Relaxed point defects in AlSb (P63mc)

Each is one defect in a periodic cell, named by the atoms that it adds and removes. Nearby atoms may have rearranged, and its site needn't be the most stable one. Unless it was free, the lattice is the bulk crystal's, which may come from another functional.

One interstitial H atom (Al24HSb24, charge +1), loosely relaxed in HSE06:
49
Lattice="8.7077 0 -7.1767 -4.3539 7.5411 -7.1767 4.3539 7.5411 7.1767" pbc="T T T"
H 5.654 9.68 -11.39
Al 4.37 5.043 -10.756
Al 2.112 8.751 -10.729
Sb 4.333 5.034 -8.084
Sb 2.155 8.795 -8.071
Sb 6.522 8.812 -8.037
Al 2.157 6.277 -7.181
Al 6.503 6.282 -7.184
Al 4.318 10.083 -7.205
Sb 8.395 2.743 -4.63
Sb 4.37 2.555 -4.509
Sb -2.155 6.252 -4.534
Sb 2.206 6.311 -4.506
Sb 6.512 6.356 -4.507
Sb 0.114 10.11 -4.516
Sb 4.396 10.101 -4.524
Sb 8.739 10.086 -4.506
Sb 6.556 13.828 -4.516
Al 2.199 1.292 -3.592
Al 0.044 5.041 -3.619
Al 4.374 5.06 -3.585
Al 8.706 5.198 -3.569
Al 2.262 8.816 -3.594
Al 6.562 8.858 -3.596
Al 4.372 12.602 -3.599
Al -1.785 8.622 -3.46
Sb 2.157 1.276 -0.9
Sb 4.341 5.04 -0.908
Sb -0.022 5.073 -0.947
Sb 8.682 5.057 -0.906
Sb 2.171 8.807 -0.916
Sb 6.507 8.813 -0.919
Sb 10.832 8.793 -0.947
Sb -0.017 12.578 -0.911
Sb 4.34 12.577 -0.919
Al -0.061 2.543 -0.15
Al 4.336 2.528 -0.02
Al 2.162 6.292 -0.024
Al 6.503 6.308 -0.002
Al 10.872 6.293 -0.018
Al 0.007 10.071 -0.003
Al 4.337 10.065 -0.012
Al 8.677 10.06 -0.018
Al 2.162 13.834 -0.04
Sb 2.212 6.31 2.655
Sb 6.554 6.326 2.679
Sb 4.382 10.077 2.668
Al 4.387 5.075 3.594
Al 2.203 8.824 3.555

One interstitial H atom (Al24HSb24, atomic moments summing to 0.4 μB), loosely relaxed in HSE06:
49
Lattice="8.7077 0 -7.1767 -4.3539 7.5411 -7.1767 4.3539 7.5411 7.1767" pbc="T T T"
H 5.514 9.507 -11.274
Al 4.407 5.066 -10.763
Sb 4.36 5.034 -8.082
Sb 2.174 8.802 -8.092
Sb 6.565 8.787 -8.051
Al 8.63 2.555 -7.291
Al 2.178 6.286 -7.192
Al 6.535 6.277 -7.163
Al 4.365 10.061 -7.227
Sb 8.191 2.851 -4.717
Sb 4.292 2.535 -4.49
Sb -2.108 6.261 -4.518
Sb 2.227 6.315 -4.511
Sb 6.52 6.385 -4.49
Sb 0.143 10.093 -4.506
Sb 4.417 10.125 -4.538
Sb 8.74 10.101 -4.504
Sb 6.574 13.853 -4.51
Al 2.146 1.282 -3.563
Al 6.438 1.259 -3.586
Al 0.061 5.034 -3.627
Al 4.391 5.05 -3.594
Al 8.696 5.172 -3.587
Al 2.29 8.829 -3.606
Al 6.555 8.883 -3.601
Al 4.388 12.619 -3.606
Al -1.87 8.697 -3.516
Sb -0.001 5.068 -0.959
Sb 10.837 8.788 -0.952
Sb 2.152 1.276 -0.872
Sb 4.354 5.03 -0.911
Sb 8.696 5.045 -0.915
Sb 2.189 8.806 -0.922
Sb 6.523 8.816 -0.92
Sb -0.002 12.574 -0.911
Sb 4.353 12.577 -0.92
Al 4.355 2.517 -0.005
Al 2.177 6.287 -0.024
Al 6.517 6.303 -0.006
Al 10.879 6.289 -0.017
Al 0.015 10.061 -0.002
Al 4.351 10.061 -0.006
Al 8.692 10.06 0.001
Al 2.175 13.83 -0.015
Sb 2.215 6.298 2.657
Sb 6.554 6.329 2.679
Sb 4.353 10.063 2.675
Al 4.398 5.054 3.586
Al 2.181 8.813 3.555

One interstitial H atom (Al24HSb24, charge -1), relaxed in HSE06:
49
Lattice="8.7077 0 -7.1767 -4.3539 7.5411 -7.1767 4.3539 7.5411 7.1767" pbc="T T T"
H 4.657 7.72 -13.64
Al 4.401 5.083 -10.729
Al 2.253 8.805 -10.737
Sb 4.329 5.065 -8.05
Sb 2.222 8.756 -8.049
Sb 6.578 8.796 -8.015
Al 4.395 2.541 -7.203
Al 2.067 6.219 -7.167
Al 6.587 6.243 -7.192
Al 0.109 10.112 -7.168
Al 4.376 10.029 -7.143
Al -2.643 6.666 -6.998
Sb 4.461 2.557 -4.525
Sb 2.204 6.299 -4.471
Sb 6.583 6.324 -4.496
Sb 0.054 10.082 -4.482
Sb 4.404 10.101 -4.456
Sb 8.774 10.106 -4.472
Sb 6.56 13.838 -4.489
Sb 8.784 2.533 -4.425
Sb -2.108 6.323 -4.408
Al 2.264 1.307 -3.695
Al 4.409 5.066 -3.589
Al 8.753 5.063 -3.583
Al 2.233 8.818 -3.569
Al 6.595 8.837 -3.579
Al 0.056 5.034 -3.484
Al -2.11 8.826 -3.509
Al 4.399 12.606 -3.478
Sb 2.374 1.367 -1.05
Sb 8.652 4.994 -0.901
Sb 4.345 5.075 -0.902
Sb 10.862 8.74 -0.94
Sb 2.193 8.772 -0.887
Sb 6.545 8.839 -0.893
Sb -0.063 12.559 -0.925
Sb -0.033 4.791 -0.814
Sb 4.13 12.669 -0.81
Al 2.077 6.223 -0.034
Al 10.818 6.241 -0.012
Al 6.513 6.317 -0.001
Al 0.045 10.066 0.022
Al 4.349 10.13 -0.034
Al 0.104 1.941 0.16
Sb 2.217 6.306 2.659
Sb 6.592 6.304 2.678
Sb 4.411 10.101 2.657
Al 4.4 5.066 3.577
Al 2.25 8.818 3.563
